Relaxed crystal structures

Ba2Ru3O10 (C2/m), relaxed in r2SCAN:
{"group": "C2/m", "cell": {"a": 11.756, "b": 5.762, "c": 6.516, "beta": 104.77}, "sites": [["Ba", "4i", 0.1726, 0, 0.6524], ["Ru", "4g", 0, 0.2638, 0], ["Ru", "2d", 0, 0.5, 0.5], ["O", "8j", 0.0107, 0.2508, 0.3026], ["O", "4i", 0.6584, 0, 0.5881], ["O", "4i", 0.6232, 0, 0.0427], ["O", "4i", 0.1061, 0, 0.0336]]}

Sr2Ru3O10 (P-1), relaxed in r2SCAN:
{"group": "P-1", "cell": {"a": 5.873, "b": 6.188, "c": 6.404, "alpha": 75.55, "beta": 89.75, "gamma": 62.94}, "sites": [["Sr", "2i", 0.3212, 0.3408, 0.8521], ["Ru", "1a", 0, 0, 0], ["Ru", "2i", 0.2526, 0.9963, 0.5001], ["O", "2i", 0.1109, 0.7606, 0.5565], ["O", "2i", 0.1431, 0.6638, 0.0792], ["O", "2i", 0.2589, 0.9996, 0.1971], ["O", "2i", 0.2712, 0.9742, 0.8085], ["O", "2i", 0.3811, 0.2419, 0.4622]]}

HfCoGe (Pnma), no spin, relaxed in r2SCAN:
{"group": "Pnma", "cell": {"a": 6.456, "b": 3.89, "c": 7.139}, "sites": [["Hf", "4c", 0.0086, 0.25, 0.2006], ["Co", "4c", 0.1409, 0.25, 0.5696], ["Ge", "4c", 0.2725, 0.25, 0.8949]]}

U3Co2Si7 (Cmmm), no spin, relaxed in r2SCAN:
{"group": "Cmmm", "cell": {"a": 3.939, "b": 24.268, "c": 3.964}, "sites": [["U", "2a", 0, 0, 0], ["U", "4j", 0, 0.3137, 0.5], ["Co", "4i", 0, 0.1295, 0], ["Si", "2c", 0.5, 0, 0.5], ["Si", "4i", 0, 0.2229, 0], ["Si", "4i", 0, 0.4125, 0], ["Si", "4j", 0, 0.0878, 0.5]]}
